Relaxed structures from a DFT study of these cases:
- butanethiol adsorbed on amorphous SiO2 with 4.1 Si-CH3 per nm²
- the reaction BuSH → SBu* + H* (by S-H scission, opening one of the surface's Si-O bonds; BuSH = butanethiol) on amorphous SiO2 with 4.1 Si-CH3 per nm²

They can include metastable forms and reference structures, such as a clean host or a free molecule. Learned potentials proposed many of the starting structures, and made any amorphous part.

A slab (C10H34O54SSi29), relaxed in r2SCAN+rVV10 with the first 34 atoms held:
128
Lattice="12.0481 0 0 -0.1842 12.0409 0 0 0 32.5" pbc="T T F"
H 6.495 8.504 6
H 1.397 2.37 6.221
H 5.891 4.253 6.189
H 11.44 11.547 6.236
O 0.269 11.59 6.618
O 0.771 2.226 6.933
O 8.161 3.645 7.092
H 10.634 4.226 7.212
Si 6.606 3.958 7.436
Si 6.571 8.685 7.449
Si 0.771 0.764 7.654
O 7.192 10.182 7.744
H 2.94 4.14 7.884
Si 9.444 3.98 8.027
O 5.941 2.668 8.148
O 7.549 7.546 8.092
O 5.076 8.57 8.086
O 2.237 0.405 8.21
O 6.488 5.182 8.481
O 9.145 0.083 8.704
O 11.695 0.874 8.784
O 9.067 5.368 8.81
O 3.884 10.753 8.875
O 9.703 2.679 8.951
Si 7.654 6.183 8.968
Si 7.948 10.878 9
Si 3.326 0.06 9.346
Si 10.2 1.178 9.301
Si 4.285 9.267 9.312
O 8.806 9.659 9.647
O 2.968 8.441 9.835
O 6.863 11.426 10.101
O 5.329 9.28 10.562
O 2.308 11.819 10.685
Si 2.996 4.304 9.334
O 2.988 5.898 9.479
O 4.468 1.165 9.659
Si 5.355 2.518 9.666
O 4.365 3.744 9.986
O 1.778 3.626 10.167
O 7.329 6.455 10.527
Si 2.847 7.03 10.593
O 6.513 2.623 10.812
O 10.334 1.086 10.901
Si 9.223 9.484 11.204
O 1.415 6.818 11.331
O 10.704 10.043 11.442
O 11.71 3.271 11.583
O 4.144 7.028 11.583
Si 1.28 3.338 11.684
O 9.042 7.972 11.715
Si 7.105 11.455 11.711
O 9.016 3.14 11.82
Si 10.44 2.333 11.934
Si 4.982 8.396 11.914
Si 7.57 2.407 12.023
Si 7.704 7.085 11.964
Si 2.026 0.32 12.131
O 7.923 0.84 12.064
O 8.204 10.355 12.092
O 1.977 1.956 12.214
O 0.338 11.861 12.356
O 6.423 7.957 12.513
O 1.659 4.598 12.673
O 5.885 11.221 12.745
Si 1.168 6.16 12.8
O 3.971 9.247 12.847
Si 11.457 10.613 12.751
O 8.059 5.986 13.07
O 0.342 9.37 13.199
O 2.794 11.664 13.249
O 10.737 1.772 13.407
O 7.044 2.724 13.532
O 11.728 6.199 13.45
O 1.958 7.209 13.783
Si 3.387 10.307 13.929
O 10.411 11.198 13.862
H 10.407 4.314 14.163
H 8.915 3.464 14.269
Si 1.166 8.552 14.327
Si 6 11.19 14.406
Si 10.315 0.656 14.505
Si 8.578 5.85 14.622
C 9.484 4.246 14.74
H 7.105 9.073 14.72
H 8.32 10.339 14.703
O 8.754 0.974 14.843
O 6.206 0.673 14.929
Si 7.345 1.813 14.89
O 2.279 9.577 14.867
O 4.571 10.655 14.944
Si 11.32 6.652 15.008
O 9.732 6.978 14.973
C 7.32 10.091 15.047
H 4.268 4.576 15.147
H 2.523 4.82 15.128
H 3.879 2.069 15.23
H 2.141 2.279 15.279
O 0.066 8.041 15.386
H 6.324 5.435 15.505
H 6.756 7.132 15.625
C 7.141 6.117 15.741
H 0.341 0.647 15.795
H 9.738 3.95 15.756
H -0.01 4.415 15.847
C 3.388 4.706 15.782
H 3.677 7.083 15.782
C 3.034 2.205 15.913
C 11.335 0.818 16.022
H 7.301 10.109 16.14
H 2.768 0.074 16.287
C 11.903 5.416 16.257
C 7.116 2.76 16.448
H 11.239 1.812 16.464
H 6.116 3.198 16.455
H 7.832 3.549 16.646
H 0.814 5.765 16.649
C 3.2 3.505 16.693
H 11.037 0.082 16.771
C 2.93 1.001 16.838
H 7.396 5.986 16.794
S 3.577 6.209 16.797
H 11.212 5.346 17.101
H 7.159 2.04 17.269
H 2.322 3.666 17.329
H 3.851 0.876 17.414
H 4.055 3.42 17.374
H 2.107 1.12 17.548

A slab (C10H34O54SSi29), relaxed in r2SCAN+rVV10 with the first 34 atoms held:
128
Lattice="12.0481 0 0 -0.1842 12.0409 0 0 0 32.5" pbc="T T F"
H 6.495 8.504 6
H 1.397 2.37 6.221
H 5.891 4.253 6.189
H 11.44 11.547 6.236
O 0.269 11.59 6.618
O 0.771 2.226 6.933
O 8.161 3.645 7.092
H 10.634 4.226 7.212
Si 6.606 3.958 7.436
Si 6.571 8.685 7.449
Si 0.771 0.764 7.654
O 7.192 10.182 7.744
H 2.94 4.14 7.884
Si 9.444 3.98 8.027
O 5.941 2.668 8.148
O 7.549 7.546 8.092
O 5.076 8.57 8.086
O 2.237 0.405 8.21
O 6.488 5.182 8.481
O 9.145 0.083 8.704
O 11.695 0.874 8.784
O 9.067 5.368 8.81
O 3.884 10.753 8.875
O 9.703 2.679 8.951
Si 7.654 6.183 8.968
Si 7.948 10.878 9
Si 3.326 0.06 9.346
Si 10.2 1.178 9.301
Si 4.285 9.267 9.312
O 8.806 9.659 9.647
O 2.968 8.441 9.835
O 6.863 11.426 10.101
O 5.329 9.28 10.562
O 2.308 11.819 10.685
Si 2.991 4.302 9.334
O 2.973 5.895 9.49
O 4.468 1.166 9.66
Si 5.354 2.521 9.666
O 4.363 3.747 9.985
O 1.776 3.605 10.156
O 7.332 6.454 10.529
Si 2.844 7.033 10.599
O 6.51 2.63 10.814
O 10.328 1.082 10.901
Si 9.225 9.486 11.203
O 1.419 6.831 11.349
O 10.707 10.042 11.439
O 11.707 3.264 11.577
O 4.146 7.03 11.582
Si 1.277 3.336 11.677
O 9.041 7.976 11.718
Si 7.106 11.456 11.709
O 9.016 3.14 11.823
Si 10.438 2.329 11.933
Si 4.981 8.398 11.916
Si 7.567 2.412 12.025
Si 7.704 7.088 11.966
Si 2.025 0.32 12.13
O 7.913 0.844 12.065
O 8.21 10.363 12.092
O 1.976 1.955 12.22
O 0.34 11.856 12.357
O 6.423 7.962 12.513
O 1.659 4.597 12.652
O 5.885 11.213 12.739
Si 1.183 6.156 12.816
O 3.97 9.254 12.847
Si 11.46 10.607 12.751
O 8.061 5.994 13.077
O 0.338 9.362 13.201
O 2.796 11.673 13.252
O 10.739 1.768 13.406
O 7.042 2.734 13.534
O 11.737 6.195 13.459
O 1.964 7.211 13.798
Si 3.384 10.31 13.93
O 10.415 11.192 13.864
H 10.402 4.318 14.159
H 8.922 3.45 14.283
Si 1.17 8.55 14.33
Si 5.999 11.191 14.398
Si 10.309 0.65 14.499
H 4.18 3.61 14.502
Si 8.575 5.843 14.63
C 9.485 4.242 14.743
H 7.091 9.072 14.738
H 8.314 10.331 14.698
O 8.745 0.963 14.824
O 6.204 0.678 14.909
Si 7.347 1.816 14.889
O 2.271 9.59 14.868
O 4.568 10.667 14.943
Si 11.331 6.648 15.013
O 9.739 6.958 14.998
C 7.314 10.093 15.05
H 2.255 2.129 15.154
O 0.07 8.041 15.395
H 6.316 5.413 15.512
S 3.519 4.129 15.551
H 6.744 7.117 15.629
C 7.13 6.102 15.747
H 0.314 0.675 15.825
H 9.749 3.958 15.76
H 11.965 4.393 15.869
C 11.301 0.821 16.033
C 2.659 2.598 16.054
H 7.301 10.126 16.143
C 11.948 5.413 16.249
H 4.381 1.334 16.254
H 2.22 11.89 16.399
H 11.173 1.809 16.48
C 7.144 2.739 16.463
H 6.162 3.219 16.482
H 0.923 5.691 16.51
H 1.809 2.944 16.649
H 7.898 3.488 16.68
H 11.005 0.072 16.771
H 7.395 5.97 16.797
C 3.518 1.633 16.854
H 11.354 5.433 17.166
C 2.758 0.385 17.287
H 7.157 1.995 17.264
H 4.318 11.182 17.564
H 3.91 2.153 17.735
H 1.862 0.674 17.85
C 3.434 11.491 18.125
H 2.888 10.59 18.406
H 3.768 11.984 19.042

A slab (C10H34O54SSi29), relaxed in r2SCAN+rVV10 with the first 34 atoms held:
128
Lattice="12.0481 0 0 -0.1842 12.0409 0 0 0 32.5" pbc="T T F"
H 6.495 8.504 6
H 1.397 2.37 6.221
H 5.891 4.253 6.189
H 11.44 11.547 6.236
O 0.269 11.59 6.618
O 0.771 2.226 6.933
O 8.161 3.645 7.092
H 10.634 4.226 7.212
Si 6.606 3.958 7.436
Si 6.571 8.685 7.449
Si 0.771 0.764 7.654
O 7.192 10.182 7.744
H 2.94 4.14 7.884
Si 9.444 3.98 8.027
O 5.941 2.668 8.148
O 7.549 7.546 8.092
O 5.076 8.57 8.086
O 2.237 0.405 8.21
O 6.488 5.182 8.481
O 9.145 0.083 8.704
O 11.695 0.874 8.784
O 9.067 5.368 8.81
O 3.884 10.753 8.875
O 9.703 2.679 8.951
Si 7.654 6.183 8.968
Si 7.948 10.878 9
Si 3.326 0.06 9.346
Si 10.2 1.178 9.301
Si 4.285 9.267 9.312
O 8.806 9.659 9.647
O 2.968 8.441 9.835
O 6.863 11.426 10.101
O 5.329 9.28 10.562
O 2.308 11.819 10.685
Si 2.994 4.303 9.334
O 2.984 5.897 9.482
O 4.469 1.164 9.659
Si 5.355 2.519 9.667
O 4.363 3.744 9.986
O 1.774 3.621 10.161
O 7.331 6.453 10.528
Si 2.846 7.031 10.593
O 6.511 2.626 10.815
O 10.327 1.081 10.901
Si 9.223 9.484 11.204
O 1.414 6.826 11.33
O 10.704 10.043 11.441
O 11.704 3.262 11.576
O 4.143 7.028 11.582
Si 1.274 3.335 11.678
O 9.041 7.973 11.717
Si 7.105 11.454 11.71
O 9.015 3.138 11.827
Si 10.437 2.325 11.936
Si 4.981 8.396 11.914
Si 7.568 2.408 12.027
Si 7.703 7.085 11.965
Si 2.025 0.321 12.131
O 7.917 0.84 12.064
O 8.204 10.356 12.093
O 1.975 1.957 12.215
O 0.336 11.861 12.35
O 6.422 7.957 12.513
O 1.641 4.601 12.661
Si 11.46 10.611 12.749
O 5.884 11.219 12.745
Si 1.16 6.163 12.794
O 3.973 9.251 12.845
O 8.058 5.99 13.077
O 0.348 9.369 13.19
O 2.792 11.664 13.248
O 10.739 1.766 13.409
O 11.711 6.211 13.43
O 7.045 2.721 13.539
O 1.947 7.199 13.792
Si 3.38 10.306 13.927
O 10.417 11.191 13.864
H 10.394 4.317 14.151
H 8.925 3.438 14.305
Si 1.166 8.55 14.323
Si 5.999 11.186 14.403
Si 10.321 0.648 14.508
Si 8.57 5.839 14.628
C 9.485 4.241 14.748
H 7.101 9.067 14.704
H 8.316 10.333 14.719
O 8.752 0.956 14.83
O 6.204 0.667 14.935
Si 7.35 1.801 14.891
H 4.403 4.122 14.903
H 2.672 4.396 14.899
O 2.28 9.569 14.866
O 4.566 10.657 14.943
Si 11.322 6.652 14.993
O 9.73 6.956 14.998
C 7.312 10.08 15.047
O 0.058 8.043 15.38
C 3.573 4.508 15.504
H 6.318 5.406 15.505
H 6.735 7.112 15.617
H 3.74 5.575 15.664
C 7.124 6.1 15.744
H 9.767 3.972 15.764
H -0.012 4.4 15.817
H 0.321 0.599 15.868
H 3.956 1.832 15.94
C 11.313 0.817 16.04
H 2.233 2.139 16.021
H 7.279 10.085 16.14
C -0.083 5.412 16.213
H 11.231 1.823 16.456
C 7.144 2.735 16.459
H 6.15 3.185 16.48
H 0.918 5.731 16.508
C 3.17 2.258 16.575
H 7.874 3.51 16.661
H 10.966 0.111 16.798
C 3.435 3.742 16.812
H 7.389 5.976 16.796
H 3.469 11.435 16.838
H 11.352 5.386 17.116
H 7.185 2.003 17.27
H 4.336 3.865 17.424
H 2.615 4.161 17.405
S 2.453 11.764 17.654
C 3.094 1.472 17.873
H 4.038 1.534 18.419
H 2.317 1.879 18.525

A slab (C10H34O54SSi29), relaxed in r2SCAN+rVV10 with the first 34 atoms held:
128
Lattice="12.0481 0 0 -0.1842 12.0409 0 0 0 32.5" pbc="T T F"
H 6.495 8.504 6
H 1.397 2.37 6.221
H 5.891 4.253 6.189
H 11.44 11.547 6.236
O 0.269 11.59 6.618
O 0.771 2.226 6.933
O 8.161 3.645 7.092
H 10.634 4.226 7.212
Si 6.606 3.958 7.436
Si 6.571 8.685 7.449
Si 0.771 0.764 7.654
O 7.192 10.182 7.744
H 2.94 4.14 7.884
Si 9.444 3.98 8.027
O 5.941 2.668 8.148
O 7.549 7.546 8.092
O 5.076 8.57 8.086
O 2.237 0.405 8.21
O 6.488 5.182 8.481
O 9.145 0.083 8.704
O 11.695 0.874 8.784
O 9.067 5.368 8.81
O 3.884 10.753 8.875
O 9.703 2.679 8.951
Si 7.654 6.183 8.968
Si 7.948 10.878 9
Si 3.326 0.06 9.346
Si 10.2 1.178 9.301
Si 4.285 9.267 9.312
O 8.806 9.659 9.647
O 2.968 8.441 9.835
O 6.863 11.426 10.101
O 5.329 9.28 10.562
O 2.308 11.819 10.685
Si 2.997 4.305 9.334
O 2.993 5.899 9.478
O 4.469 1.164 9.659
Si 5.355 2.518 9.666
O 4.364 3.743 9.987
O 1.777 3.628 10.165
O 7.331 6.453 10.528
Si 2.848 7.031 10.591
O 6.511 2.623 10.815
O 10.333 1.084 10.901
Si 9.224 9.483 11.203
O 1.412 6.818 11.321
O 10.705 10.045 11.437
O 11.706 3.271 11.578
O 4.142 7.029 11.585
Si 1.276 3.339 11.68
O 9.042 7.973 11.716
Si 7.105 11.453 11.711
O 9.015 3.139 11.821
Si 10.439 2.332 11.932
Si 4.979 8.398 11.917
Si 7.57 2.406 12.025
Si 7.702 7.088 11.965
Si 2.028 0.321 12.132
O 7.922 0.839 12.065
O 8.206 10.356 12.092
O 1.973 1.957 12.212
O 0.342 11.855 12.358
O 6.422 7.96 12.512
O 1.651 4.601 12.67
Si 11.46 10.607 12.748
O 5.887 11.219 12.747
Si 1.161 6.165 12.79
O 3.967 9.255 12.843
O 8.056 5.992 13.077
O 0.336 9.357 13.193
O 2.801 11.673 13.249
O 10.741 1.77 13.404
O 11.719 6.205 13.438
O 7.049 2.721 13.537
O 1.952 7.207 13.778
Si 3.386 10.31 13.93
O 10.415 11.192 13.861
H 10.412 4.311 14.151
H 8.92 3.463 14.264
Si 1.17 8.552 14.325
Si 6 11.184 14.408
Si 10.325 0.65 14.501
Si 8.587 5.848 14.623
C 9.493 4.243 14.732
H 7.086 9.061 14.742
H 8.315 10.316 14.692
O 8.764 0.966 14.843
O 6.215 0.667 14.932
Si 7.355 1.804 14.89
H 2.691 4.839 14.932
O 2.267 9.593 14.861
O 4.568 10.66 14.946
Si 11.327 6.652 15.001
O 9.738 6.975 14.981
H 4.415 4.587 15.068
C 7.316 10.082 15.05
H 3.932 2.11 15.19
H 2.196 2.333 15.219
O 0.072 8.038 15.387
H 6.366 5.386 15.553
H 6.739 7.096 15.636
H 9.752 3.947 15.747
C 3.506 4.755 15.652
H 0.358 0.662 15.778
H 0.008 4.408 15.811
C 7.163 6.099 15.763
C 3.083 2.272 15.863
C 11.351 0.819 16.013
H 7.309 10.117 16.143
C 11.925 5.404 16.233
H 2.795 0.156 16.294
H 11.247 1.811 16.458
C 7.137 2.743 16.455
H 6.128 3.16 16.48
S 3.579 6.389 16.452
H 7.842 3.545 16.644
C 3.248 3.599 16.601
H 0.841 5.748 16.618
H 11.068 0.077 16.762
C 2.965 1.096 16.821
H 7.456 5.992 16.81
H 11.246 5.325 17.084
H 2.353 3.808 17.197
H 7.207 2.02 17.272
H 4.075 3.521 17.318
H 3.882 0.978 17.403
H 4.431 6.039 17.431
H 2.14 1.242 17.524

A slab (C10H34O54SSi29), relaxed in r2SCAN+rVV10 with the first 34 atoms held:
128
Lattice="12.0481 0 0 -0.1842 12.0409 0 0 0 32.5" pbc="T T F"
H 6.495 8.504 6
H 1.397 2.37 6.221
H 5.891 4.253 6.189
H 11.44 11.547 6.236
O 0.269 11.59 6.618
O 0.771 2.226 6.933
O 8.161 3.645 7.092
H 10.634 4.226 7.212
Si 6.606 3.958 7.436
Si 6.571 8.685 7.449
Si 0.771 0.764 7.654
O 7.192 10.182 7.744
H 2.94 4.14 7.884
Si 9.444 3.98 8.027
O 5.941 2.668 8.148
O 7.549 7.546 8.092
O 5.076 8.57 8.086
O 2.237 0.405 8.21
O 6.488 5.182 8.481
O 9.145 0.083 8.704
O 11.695 0.874 8.784
O 9.067 5.368 8.81
O 3.884 10.753 8.875
O 9.703 2.679 8.951
Si 7.654 6.183 8.968
Si 7.948 10.878 9
Si 3.326 0.06 9.346
Si 10.2 1.178 9.301
Si 4.285 9.267 9.312
O 8.806 9.659 9.647
O 2.968 8.441 9.835
O 6.863 11.426 10.101
O 5.329 9.28 10.562
O 2.308 11.819 10.685
Si 2.996 4.306 9.335
O 2.989 5.9 9.48
O 4.469 1.165 9.66
Si 5.356 2.519 9.667
O 4.366 3.745 9.985
O 1.779 3.628 10.171
O 7.328 6.462 10.525
Si 2.849 7.03 10.596
O 6.513 2.626 10.814
O 10.337 1.086 10.901
Si 9.229 9.487 11.201
O 1.421 6.81 11.34
O 10.709 10.051 11.434
O 11.714 3.271 11.59
O 4.148 7.03 11.583
Si 1.286 3.339 11.689
O 9.048 7.977 11.714
Si 7.107 11.454 11.711
O 9.019 3.14 11.816
Si 10.443 2.333 11.934
Si 4.985 8.397 11.916
Si 7.572 2.41 12.025
Si 7.708 7.091 11.961
Si 2.036 0.32 12.134
O 7.918 0.841 12.065
O 8.212 10.361 12.09
O 1.981 1.954 12.215
O 0.353 11.851 12.372
O 6.428 7.963 12.515
O 1.671 4.593 12.682
O 5.891 11.209 12.748
Si 1.184 6.154 12.814
Si 11.459 10.609 12.751
O 3.974 9.247 12.852
O 8.068 5.986 13.058
O 0.323 9.351 13.199
O 2.819 11.673 13.246
O 10.736 1.767 13.406
O 7.056 2.731 13.536
O 11.748 6.183 13.479
O 1.969 7.218 13.783
Si 3.394 10.312 13.931
O 10.411 11.193 13.861
H 8.924 3.473 14.249
H 10.425 4.311 14.162
Si 1.171 8.553 14.322
Si 6.007 11.194 14.409
Si 10.315 0.651 14.503
Si 8.587 5.85 14.609
H 8.317 10.311 14.61
C 9.497 4.247 14.728
O 8.753 0.966 14.842
O 6.201 0.68 14.919
Si 7.348 1.813 14.892
H 7.092 9.079 14.867
O 2.266 9.6 14.859
H 4.141 5.148 14.986
Si 11.317 6.657 15.021
O 9.732 6.99 14.962
O 4.582 10.643 14.952
C 7.347 10.122 15.061
O 0.086 8.034 15.399
H 6.368 5.343 15.481
H 2.537 4.757 15.576
H 6.695 7.069 15.579
H 9.735 3.944 15.744
C 7.137 6.08 15.717
H 0.351 0.698 15.778
H -0.029 4.433 15.911
C 3.591 4.791 15.86
H 3.89 7.5 15.877
C 11.34 0.817 16.018
H 3.904 3.765 16.062
H 7.434 10.258 16.142
C 11.832 5.428 16.314
H 11.204 1.794 16.486
C 7.143 2.742 16.464
H 6.142 3.175 16.504
H 2.312 7.146 16.544
H 7.862 3.53 16.658
H 11.078 0.051 16.751
H 0.7 5.777 16.791
H 7.391 5.989 16.774
C 3.383 7.135 16.777
H 11.074 5.339 17.095
C 3.81 5.702 17.062
H 5.5 9.259 17.088
H 7.21 2.009 17.272
H 4.863 5.694 17.357
H 3.067 9.043 17.745
H 3.245 5.323 17.923
C 3.61 8.114 17.918
S 5.361 8.535 18.211
H 3.258 7.697 18.865

A slab (C10H34O54SSi29), relaxed in r2SCAN+rVV10 with the first 34 atoms held:
128
Lattice="12.0481 0 0 -0.1842 12.0409 0 0 0 32.5" pbc="T T F"
H 6.495 8.504 6
H 1.397 2.37 6.221
H 5.891 4.253 6.189
H 11.44 11.547 6.236
O 0.269 11.59 6.618
O 0.771 2.226 6.933
O 8.161 3.645 7.092
H 10.634 4.226 7.212
Si 6.606 3.958 7.436
Si 6.571 8.685 7.449
Si 0.771 0.764 7.654
O 7.192 10.182 7.744
H 2.94 4.14 7.884
Si 9.444 3.98 8.027
O 5.941 2.668 8.148
O 7.549 7.546 8.092
O 5.076 8.57 8.086
O 2.237 0.405 8.21
O 6.488 5.182 8.481
O 9.145 0.083 8.704
O 11.695 0.874 8.784
O 9.067 5.368 8.81
O 3.884 10.753 8.875
O 9.703 2.679 8.951
Si 7.654 6.183 8.968
Si 7.948 10.878 9
Si 3.326 0.06 9.346
Si 10.2 1.178 9.301
Si 4.285 9.267 9.312
O 8.806 9.659 9.647
O 2.968 8.441 9.835
O 6.863 11.426 10.101
O 5.329 9.28 10.562
O 2.308 11.819 10.685
Si 2.994 4.305 9.332
O 2.985 5.898 9.48
O 4.468 1.165 9.659
Si 5.353 2.519 9.665
O 4.362 3.744 9.988
O 1.772 3.618 10.152
O 7.336 6.452 10.531
Si 2.844 7.031 10.594
O 6.512 2.624 10.809
O 10.337 1.092 10.902
Si 9.225 9.488 11.205
O 1.416 6.812 11.337
O 10.701 10.058 11.451
O 11.707 3.28 11.582
O 4.144 7.026 11.583
Si 1.278 3.34 11.672
O 9.045 7.977 11.715
Si 7.107 11.458 11.709
O 9.011 3.146 11.822
Si 10.437 2.342 11.933
Si 4.98 8.397 11.914
Si 7.566 2.409 12.022
Si 7.706 7.09 11.969
Si 2.032 0.318 12.133
O 7.926 0.843 12.06
O 8.204 10.358 12.093
O 1.97 1.954 12.205
O 0.351 11.847 12.38
O 6.421 7.962 12.511
O 1.681 4.593 12.657
O 5.886 11.226 12.741
Si 1.193 6.155 12.814
O 3.965 9.254 12.836
Si 11.449 10.614 12.77
O 8.06 6.01 13.094
O 0.3 9.353 13.232
O 2.819 11.68 13.246
O 10.734 1.785 13.408
O 7.025 2.724 13.524
O 11.759 6.174 13.478
O 1.979 7.228 13.771
Si 3.393 10.311 13.926
O 10.405 11.217 13.876
H 10.381 4.311 14.177
H 3.948 4.856 14.199
H 8.871 3.491 14.28
Si 1.175 8.55 14.334
Si 6.008 11.187 14.4
Si 10.302 0.676 14.509
Si 8.585 5.878 14.646
H 2.523 2.669 14.666
H 7.14 9.084 14.691
H 8.338 10.366 14.707
O 8.738 0.991 14.84
C 9.458 4.256 14.756
O 6.198 0.671 14.927
Si 7.326 1.823 14.891
O 2.27 9.602 14.858
O 4.586 10.634 14.938
H 4.23 2.349 14.992
Si 11.352 6.631 15.033
O 9.768 6.979 14.99
C 7.338 10.1 15.037
C 3.336 2.846 15.372
O 0.114 8.009 15.421
S 3.643 4.64 15.49
H 6.333 5.511 15.586
H 6.812 7.203 15.678
H 0.314 0.757 15.823
H 9.708 3.951 15.769
C 7.172 6.178 15.788
H 2.389 0.405 15.939
H -0.067 4.371 15.872
C 11.298 0.861 16.04
H 7.308 10.1 16.13
C 11.914 5.38 16.277
C 7.075 2.777 16.441
H 6.113 3.295 16.393
H 11.137 1.838 16.5
H 4.003 0.434 16.588
H 0.863 5.666 16.615
H 7.838 3.51 16.682
H 11.033 0.093 16.77
C 2.985 0.786 16.775
C 2.977 2.31 16.75
H 7.468 6.046 16.832
H 1.992 2.692 17.047
H 11.257 5.359 17.149
H 7.022 2.053 17.257
H 3.69 2.686 17.493
C 2.463 0.209 18.082
H 2.304 11.159 18.069
H 1.432 0.519 18.265
H 3.065 0.549 18.928

A slab (C6H24O54Si29), relaxed in r2SCAN+rVV10 with the first 34 atoms held:
113
Lattice="12.0481 0 0 -0.1842 12.0409 0 0 0 32.5" pbc="T T F"
H 6.495 8.504 6
H 1.397 2.37 6.221
H 5.891 4.253 6.189
H 11.44 11.547 6.236
O 0.269 11.59 6.618
O 0.771 2.226 6.933
O 8.161 3.645 7.092
H 10.634 4.226 7.212
Si 6.606 3.958 7.436
Si 6.571 8.685 7.449
Si 0.771 0.764 7.654
O 7.192 10.182 7.744
H 2.94 4.14 7.884
Si 9.444 3.98 8.027
O 5.941 2.668 8.148
O 7.549 7.546 8.092
O 5.076 8.57 8.086
O 2.237 0.405 8.21
O 6.488 5.182 8.481
O 9.145 0.083 8.704
O 11.695 0.874 8.784
O 9.067 5.368 8.81
O 3.884 10.753 8.875
O 9.703 2.679 8.951
Si 7.654 6.183 8.968
Si 7.948 10.878 9
Si 3.326 0.06 9.346
Si 10.2 1.178 9.301
Si 4.285 9.267 9.312
O 8.806 9.659 9.647
O 2.968 8.441 9.835
O 6.863 11.426 10.101
O 5.329 9.28 10.562
O 2.308 11.819 10.685
Si 2.997 4.306 9.335
O 2.989 5.9 9.479
O 4.469 1.165 9.659
Si 5.356 2.519 9.666
O 4.366 3.745 9.985
O 1.779 3.631 10.172
O 7.331 6.455 10.527
Si 2.85 7.031 10.594
O 6.513 2.624 10.814
O 10.331 1.085 10.901
Si 9.224 9.486 11.203
O 1.422 6.818 11.339
O 10.704 10.048 11.438
O 11.709 3.269 11.581
O 4.148 7.028 11.582
Si 1.28 3.34 11.688
O 9.044 7.975 11.716
Si 7.104 11.454 11.711
O 9.017 3.141 11.821
Si 10.44 2.332 11.933
Si 4.982 8.397 11.916
Si 7.57 2.408 12.026
Si 7.706 7.088 11.963
Si 2.027 0.32 12.131
O 7.919 0.839 12.068
O 8.206 10.358 12.093
O 1.977 1.956 12.215
O 0.339 11.861 12.355
O 6.425 7.958 12.513
O 1.651 4.596 12.684
Si 11.459 10.613 12.748
O 5.883 11.215 12.742
Si 1.168 6.159 12.806
O 3.97 9.247 12.849
O 8.068 5.988 13.068
O 0.338 9.365 13.191
O 2.795 11.663 13.247
O 10.735 1.773 13.407
O 11.716 6.21 13.438
O 7.053 2.726 13.537
O 1.95 7.203 13.8
Si 3.383 10.306 13.932
O 10.415 11.196 13.863
H 10.398 4.314 14.177
H 8.924 3.439 14.308
Si 1.163 8.554 14.324
Si 5.996 11.185 14.403
Si 10.319 0.654 14.504
Si 8.567 5.84 14.623
H 7.115 9.071 14.702
H 8.318 10.348 14.707
O 8.758 0.97 14.849
C 9.478 4.242 14.759
O 6.209 0.668 14.922
Si 7.346 1.807 14.891
O 2.269 9.582 14.866
O 4.568 10.655 14.945
Si 11.321 6.654 14.999
O 9.727 6.956 15.003
C 7.318 10.087 15.042
H 6.294 5.424 15.435
O 0.055 8.048 15.384
H 6.728 7.122 15.59
C 7.101 6.103 15.712
H 0.353 0.695 15.788
H 9.741 3.976 15.781
H -0.036 4.4 15.83
C 11.341 0.819 16.021
H 7.294 10.095 16.135
C 11.959 5.414 16.221
H 11.206 1.798 16.487
C 7.117 2.74 16.458
H 6.102 3.142 16.488
H 0.919 5.719 16.51
H 7.813 3.549 16.648
H 11.071 0.055 16.753
H 7.332 5.958 16.769
H 11.353 5.401 17.13
H 7.201 2.015 17.272
